Relaxed crystal structures

Ca2MgGe2 (P4/mbm), relaxed in r2SCAN:
{"group": "P4/mbm", "cell": {"a": 7.283, "c": 4.534}, "sites": [["Mg", "2a", 0, 0, 0], ["Ca", "4h", 0.1717, 0.6717, 0.5], ["Ge", "4g", 0.3764, 0.8764, 0]]}

NaSr2Ge2 (P4/mbm), relaxed in r2SCAN:
{"group": "P4/mbm", "cell": {"a": 8.164, "c": 4.505}, "sites": [["Na", "2a", 0, 0, 0], ["Sr", "4h", 0.1758, 0.6758, 0.5], ["Ge", "4g", 0.3902, 0.8902, 0]]}

Ba2PbGe2 (P4/mbm), relaxed in r2SCAN:
{"group": "P4/mbm", "cell": {"a": 8.043, "c": 5.03}, "sites": [["Pb", "2a", 0, 0, 0], ["Ba", "4h", 0.183, 0.683, 0.5], ["Ge", "4g", 0.3917, 0.8917, 0]]}

Ca2Pd2Ge (P4/mbm), relaxed in r2SCAN:
{"group": "P4/mbm", "cell": {"a": 7.021, "c": 4.257}, "sites": [["Ge", "2a", 0, 0, 0], ["Ca", "4h", 0.1732, 0.6732, 0.5], ["Pd", "4g", 0.3596, 0.8596, 0]]}

Nb2VGe2 (P4/mbm), relaxed in r2SCAN:
{"group": "P4/mbm", "cell": {"a": 6.656, "c": 3.609}, "sites": [["V", "2a", 0, 0, 0], ["Nb", "4h", 0.1686, 0.6686, 0.5], ["Ge", "4g", 0.3649, 0.8649, 0]]}

Nb2VGe2 (P4/mbm), relaxed in PBEsol:
{"group": "P4/mbm", "cell": {"a": 6.583, "c": 3.596}, "sites": [["V", "2a", 0, 0, 0], ["Nb", "4h", 0.1682, 0.6682, 0.5], ["Ge", "4g", 0.3636, 0.8636, 0]]}

NaBa2Ge2 (P4/mbm), relaxed in r2SCAN:
{"group": "P4/mbm", "cell": {"a": 8.561, "c": 4.756}, "sites": [["Na", "2a", 0, 0, 0], ["Ba", "4h", 0.1838, 0.6838, 0.5], ["Ge", "4g", 0.3999, 0.8999, 0]]}

LiHf2Ge2 (P4/mbm), relaxed in PBEsol:
{"group": "P4/mbm", "cell": {"a": 6.649, "c": 3.905}, "sites": [["Li", "2a", 0, 0, 0], ["Hf", "4h", 0.1759, 0.6759, 0.5], ["Ge", "4g", 0.3689, 0.8689, 0]]}

LiZr2Ge2 (P4/mbm), relaxed in r2SCAN:
{"group": "P4/mbm", "cell": {"a": 6.814, "c": 3.937}, "sites": [["Li", "2a", 0, 0, 0], ["Zr", "4h", 0.1765, 0.6765, 0.5], ["Ge", "4g", 0.3712, 0.8712, 0]]}
